Relaxed structures: Pbcm TlF(100) on Fm-3m CdO(100)

2 cells of TlF(100) on 5 of CdO(100), with [011] along [01-3]; the film is strained by +4.3% and −1.8% in the plane and −0.8% along its normal. The learned potential PET-MAD placed the film on the substrate, for up to three pairs of terminations. DFT then relaxed up to 6 Å on each side of the interface, with the rest of the substrate held and the rest of the film rigid, and the same atoms of each slab alone.

The interface (50 Cd, 24 F, 50 O and 24 Tl atoms), relaxed in r2SCAN+rVV10:
148
Lattice="3.3274 6.6548 0 -6.6548 3.3274 0 0 0 53.76" pbc="T T F"
Cd -1.663 1.662 7.284
O -3.328 3.326 7.277
O 0 3.326 7.277
Cd -4.99 4.989 7.284
Cd -1.663 4.989 7.284
Cd 1.665 4.989 7.284
O -3.328 6.654 7.277
O 0 6.654 7.277
O 3.327 6.654 7.277
Cd -1.663 8.317 7.284
O -1.668 1.662 9.62
Cd -3.33 3.325 9.608
Cd -0.003 3.325 9.608
O -4.995 4.989 9.62
O -1.668 4.989 9.62
O 1.66 4.989 9.62
Cd -3.33 6.653 9.608
Cd -0.003 6.653 9.608
Cd 3.325 6.653 9.608
O -1.668 8.317 9.62
O 0 0 11.949
Cd -1.664 1.664 11.949
O -3.327 3.327 11.949
O 0 3.327 11.949
Cd -4.991 4.991 11.949
Cd -1.664 4.991 11.949
Cd 1.664 4.991 11.949
O -3.327 6.655 11.949
O 0 6.655 11.949
Cd -1.664 8.319 11.949
Cd 0 0 14.301
O -1.664 1.664 14.301
Cd -3.327 3.327 14.301
Cd 0 3.327 14.301
O -4.991 4.991 14.301
O -1.664 4.991 14.301
O 1.664 4.991 14.301
Cd -3.327 6.655 14.301
Cd 0 6.655 14.301
O -1.664 8.319 14.301
O 0 0 16.654
Cd -1.664 1.664 16.654
O -3.327 3.327 16.654
O 0 3.327 16.654
Cd -4.991 4.991 16.654
Cd -1.664 4.991 16.654
Cd 1.664 4.991 16.654
O -3.327 6.655 16.654
O 0 6.655 16.654
Cd -1.664 8.319 16.654
Cd 0 0 19.007
O -1.664 1.664 19.007
Cd -3.327 3.327 19.007
Cd 0 3.327 19.007
O -4.991 4.991 19.007
O -1.664 4.991 19.007
O 1.664 4.991 19.007
Cd -3.327 6.655 19.007
Cd 0 6.655 19.007
O -1.664 8.319 19.007
O 0 0 21.36
Cd -1.664 1.664 21.36
O -3.327 3.327 21.36
O 0 3.327 21.36
Cd -4.991 4.991 21.36
Cd -1.664 4.991 21.36
Cd 1.664 4.991 21.36
O -3.327 6.655 21.36
O 0 6.655 21.36
Cd -1.664 8.319 21.36
Cd 0 0 23.713
O -1.664 1.664 23.713
Cd -3.327 3.327 23.713
Cd 0 3.327 23.713
O -4.991 4.991 23.713
O -1.664 4.991 23.713
O 1.664 4.991 23.713
Cd -3.327 6.655 23.713
Cd 0 6.655 23.713
O -1.664 8.319 23.713
O -0.003 0.002 26.048
Cd -1.663 1.662 26.047
O -3.324 3.329 26.049
Cd -4.995 4.991 26.042
Cd -1.664 4.992 26.044
Cd 1.666 4.994 26.046
O -3.326 6.655 26.047
Cd -1.665 8.323 26.042
O -0.003 3.333 26.055
O -0.002 6.652 26.053
Cd -0.001 0.005 28.378
O -1.677 1.642 28.387
Cd -3.319 3.322 28.362
Cd 0.009 3.341 28.37
O -5.01 5.002 28.372
O -1.671 4.995 28.386
O 1.691 4.982 28.387
Cd -3.334 6.647 28.359
Cd -0.014 6.664 28.367
O -1.657 8.345 28.372
Tl -0.818 2.591 31.299
Tl -4.184 4.225 31.311
Tl 0.797 5.825 31.299
Tl -2.4 7.514 31.312
F 3.163 6.649 31.895
F -3.104 1.782 32.013
F -4.81 6.779 32.006
F -1.836 4.968 32.083
F -0.633 2.595 33.723
F -4.364 4.164 33.734
F 0.656 5.799 33.729
F -2.266 7.612 33.737
Tl -0.052 0.027 34.368
Tl -3.264 1.75 34.424
Tl -4.945 6.708 34.42
Tl -1.679 5.04 34.458
Tl -0.764 2.569 37.321
Tl -4.206 4.197 37.318
Tl 0.785 5.861 37.318
Tl -2.428 7.56 37.321
F -3.06 1.803 38.047
F -1.91 4.953 38.043
F 3.081 6.617 38.043
F -4.724 6.794 38.047
F -0.564 2.629 39.736
F -4.403 4.128 39.734
F 0.588 5.791 39.734
F -2.228 7.62 39.736
Tl -0.044 0.038 40.457
Tl -3.261 1.738 40.459
Tl -1.708 5.029 40.457
Tl -4.924 6.73 40.459
Tl -0.779 2.567 43.359
Tl -4.192 4.205 43.359
Tl 0.799 5.869 43.359
Tl -2.443 7.558 43.359
F -3.118 1.799 44.072
F -1.859 4.976 44.072
F 3.133 6.64 44.072
F -4.781 6.79 44.072
F -0.62 2.609 45.782
F -4.35 4.159 45.781
F 0.641 5.823 45.781
F -2.284 7.6 45.782
Tl -0.03 0.055 46.497
Tl -3.284 1.743 46.498
Tl -1.694 5.046 46.497
Tl -4.948 6.734 46.498

The strained slab of Pbcm TlF(100) alone (24 F and 24 Tl atoms), relaxed in r2SCAN+rVV10:
48
Lattice="3.3274 6.6548 0 -6.6548 3.3274 0 0 0 28.8" pbc="T T F"
Tl -0.793 2.575 6.801
Tl -4.194 4.214 6.801
Tl 0.797 5.878 6.8
Tl -2.457 7.566 6.801
F -3.141 1.793 7.518
F -1.845 4.995 7.518
F 3.146 6.66 7.518
F -4.806 6.783 7.518
F -0.632 2.625 9.204
F -4.357 4.16 9.204
F 0.636 5.823 9.204
F -2.296 7.617 9.206
Tl -0.039 0.05 9.927
Tl -3.284 1.741 9.927
Tl -1.702 5.041 9.928
Tl -4.948 6.732 9.927
Tl -0.771 2.574 12.831
Tl -4.212 4.202 12.829
Tl 0.779 5.866 12.829
Tl -2.434 7.565 12.831
F -3.067 1.808 13.557
F -1.917 4.958 13.554
F 3.074 6.622 13.554
F -4.73 6.799 13.557
F -0.571 2.634 15.247
F -4.41 4.133 15.245
F 0.581 5.796 15.245
F -2.234 7.625 15.247
Tl -0.051 0.043 15.968
Tl -3.267 1.744 15.969
Tl -1.714 5.034 15.968
Tl -4.931 6.735 15.969
Tl -0.786 2.572 18.87
Tl -4.199 4.21 18.87
Tl 0.792 5.874 18.87
Tl -2.45 7.563 18.87
F -3.124 1.804 19.582
F -1.865 4.981 19.583
F 3.126 6.645 19.583
F -4.788 6.795 19.582
F -0.627 2.614 21.292
F -4.357 4.164 21.291
F 0.634 5.828 21.291
F -2.291 7.605 21.292
Tl -0.037 0.06 22.007
Tl -3.291 1.748 22.008
Tl 1.7 3.412 22.008
Tl -1.701 5.051 22.007
